Relaxed structures: Ba2Ag5BiS6

The amount of As in Ba2Ag5BiS6 was varied, by putting it in place of one S atom (next to 3 Ag, 2 Ba and 1 Bi) in cells of 42, 28 and 14 atoms. In each cell the atoms and the lattice relaxed.

As substituting for S (next to 3 Ag, 2 Ba and 1 Bi) in Ba2Ag5BiS6 (C2/m), 5.56% As, relaxed in r2SCAN:
42
Lattice="-6.9746 -6.3382 -0.0273 -6.9746 6.3382 -0.0273 1.02 0 -11.3104" pbc="T T T"
Ag -5.971 -2.014 -11.308
Ag -5.971 2.014 -11.308
Ag -8.153 0 -10.99
Ag -8 -4.213 -10.918
Ag -8 4.213 -10.918
S -3.807 -2.137 -10.208
S -10.84 0 -10.213
S -3.807 2.137 -10.208
Ag -5.897 -2.192 -8.515
Ag -12.971 0 -8.548
As -7.246 0 -8.54
Ag -5.897 2.192 -8.515
S -7.422 -4.232 -8.388
S -7.422 4.232 -8.388
Ba -9.787 -2.11 -8.012
Ba -2.883 0 -7.954
Ba -9.787 2.11 -8.012
S -11.591 0 -6.257
S -4.558 -2.228 -6.221
S -4.558 2.228 -6.221
Bi -6.602 0 -5.832
Bi -6.431 -4.222 -5.641
Bi -6.431 4.222 -5.641
S -8.324 -2.074 -5.129
S -1.394 0 -5.089
S -8.324 2.074 -5.129
Ba -10.134 0 -3.379
Ba -3.163 -2.099 -3.346
Ba -3.163 2.099 -3.346
S -5.524 -4.222 -2.983
S -5.524 4.222 -2.983
S -5.464 0 -2.872
Ag -6.964 -2.052 -2.823
Ag -0.029 0 -2.821
Ag -6.964 2.052 -2.823
S -9.094 -2.12 -1.189
S -9.094 2.12 -1.189
S -2.1 0 -1.124
Ag -4.939 -4.213 -0.442
Ag -4.865 0 -0.42
Ag -4.939 4.213 -0.442
Ag -13.945 0 -0.06

As substituting for S (next to 3 Ag, 2 Ba and 1 Bi) in Ba2Ag5BiS6 (C2/m), 5.56% As, relaxed in PBEsol:
42
Lattice="-6.8371 -6.2731 -0.0752 -6.8371 6.2731 -0.0752 0.9213 0 -11.0741" pbc="T T T"
Ag -5.962 -1.928 -11.077
Ag 0.902 0 -11.062
Ag -5.962 1.928 -11.077
Ag -8.147 0 -10.882
Ag -7.913 -4.154 -10.774
Ag -7.913 4.154 -10.774
S -10.695 0 -10.084
S -3.784 -2.11 -10.046
S -3.784 2.11 -10.046
As -7.123 0 -8.509
Ag -12.731 0 -8.387
S -7.305 -4.196 -8.306
Ag -5.806 -2.177 -8.309
Ag -5.806 2.177 -8.309
S -7.305 4.196 -8.306
Ba -9.603 -2.094 -7.949
Ba -2.841 0 -7.863
Ba -9.603 2.094 -7.949
S -11.338 0 -6.21
S -4.459 -2.176 -6.118
S -4.459 2.176 -6.118
Bi -6.472 0 -5.778
Bi -6.353 -4.181 -5.578
Bi -6.353 4.181 -5.578
S -8.223 -2.077 -5.083
S -8.223 2.077 -5.083
S -1.422 0 -5.004
Ba -9.967 0 -3.367
Ba -3.149 -2.078 -3.27
Ba -3.149 2.078 -3.27
S -5.456 -4.182 -2.917
S -5.43 0 -2.868
S -5.456 4.182 -2.917
Ag -6.867 -2.054 -2.834
Ag -0.061 0 -2.803
Ag -6.867 2.054 -2.834
S -8.938 -2.109 -1.233
S -8.938 2.109 -1.233
S -2.095 0 -1.113
Ag -4.763 0 -0.46
Ag -4.887 -4.161 -0.438
Ag -4.887 4.161 -0.438

As substituting for S (next to 3 Ag, 2 Ba and 1 Bi) in Ba2Ag5BiS6 (C2/m), 8.33% As, spin-polarized, relaxed in r2SCAN:
28
Lattice="-6.9916 2.1143 -0.0522 0.0116 8.4943 -0.0135 0.9933 4.266 -11.2868" pbc="T T T"
Ag 0.961 8.348 -11.254
Ag 0.964 4.451 -11.233
Ag -1.289 6.401 -10.943
Ag -0.967 10.654 -10.918
S -3.891 6.363 -10.17
S -3.848 10.644 -10.242
Ag -6.001 6.255 -8.476
As -0.248 6.394 -8.546
Ag -5.901 10.697 -8.502
S -0.456 10.572 -8.413
Ba -2.778 4.226 -8.013
Ba -2.938 8.51 -7.971
S -4.579 6.221 -6.241
S -4.534 10.767 -6.233
Bi 0.246 6.386 -5.764
Bi -6.291 4.253 -5.613
S -1.371 4.34 -5.091
S -1.426 8.406 -5.117
Ba -3.146 10.605 -3.369
Ba -3.207 6.389 -3.322
S -5.569 4.236 -2.974
S -5.478 8.525 -2.934
Ag 0.029 4.333 -2.807
Ag -0.019 8.453 -2.799
S -2.122 4.26 -1.182
S -2.1 8.496 -1.157
Ag -5.091 8.488 -0.454
Ag -4.793 4.228 -0.418

As substituting for S (next to 3 Ag, 2 Ba and 1 Bi) in Ba2Ag5BiS6 (C2/m), 8.33% As, spin-polarized, relaxed in PBEsol:
28
Lattice="-6.8766 2.0774 -0.0936 0.0122 8.3486 -0.0277 0.9146 4.2122 -11.0397" pbc="T T T"
Ag 0.861 8.051 -10.968
Ag 0.773 4.619 -10.859
Ag -1.488 6.368 -10.772
Ag -0.881 10.519 -10.735
S -3.797 10.477 -10.117
S -3.932 6.217 -10.004
As -0.246 6.282 -8.495
S -0.467 10.375 -8.262
Ag -5.767 10.513 -8.319
Ag -5.913 6.127 -8.213
Ba -2.749 4.151 -7.901
Ba -2.888 8.352 -7.873
S -4.473 6.173 -6.118
S -4.453 10.53 -6.13
Bi 0.342 6.283 -5.665
Bi -6.305 4.166 -5.534
S -1.375 4.231 -5.011
S -1.392 8.322 -5.033
Ba -3.165 6.302 -3.264
Ba -3.118 10.446 -3.322
S -5.448 8.401 -2.963
S -5.49 4.175 -2.902
Ag 0.022 4.245 -2.768
Ag -0.054 8.358 -2.676
S -2.075 4.241 -1.191
S -2.12 8.365 -1.152
Ag -5.257 8.32 -0.48
Ag -4.659 4.111 -0.443

As substituting for S (next to 3 Ag, 2 Ba and 1 Bi) in Ba2Ag5BiS6 (C2/m), 16.7% As, relaxed in r2SCAN:
14
Lattice="0 -4.1562 0 7.0938 2.0781 0.0261 -1.0399 0 11.4022" pbc="T T T"
Ag 4.966 0 0.432
S 2.15 0 1.181
Ag 0.068 0 2.741
As 5.662 0 2.955
Ba 3.085 -2.078 3.463
S 1.374 0 5.191
Bi 6.51 0 5.688
S 4.66 -2.078 6.298
Ba 2.813 0 8.065
S 0.477 -2.078 8.533
Ag 6.045 -2.078 8.562
S 3.937 -2.078 10.265
Ag 1.111 -2.078 10.981
Ag -1 0 11.342

As substituting for S (next to 3 Ag, 2 Ba and 1 Bi) in Ba2Ag5BiS6 (C2/m), 16.7% As, relaxed in PBEsol:
14
Lattice="0 -4.1663 0 6.896 2.0831 0.0938 -0.9009 0 11.1033" pbc="T T T"
Ag 6.798 -2.083 0.219
Ag 4.704 0 0.388
S 2.133 0 1.11
As 5.67 0 2.77
Ag 0.198 0 2.887
Ba 3.126 -2.083 3.32
S 1.504 0 5.081
Bi 6.396 0 5.578
S 4.598 -2.083 6.173
Ba 2.8 0 7.906
S 0.489 -2.083 8.282
Ag 5.959 -2.083 8.479
S 3.875 -2.083 10.017
Ag 1.061 -2.083 10.712
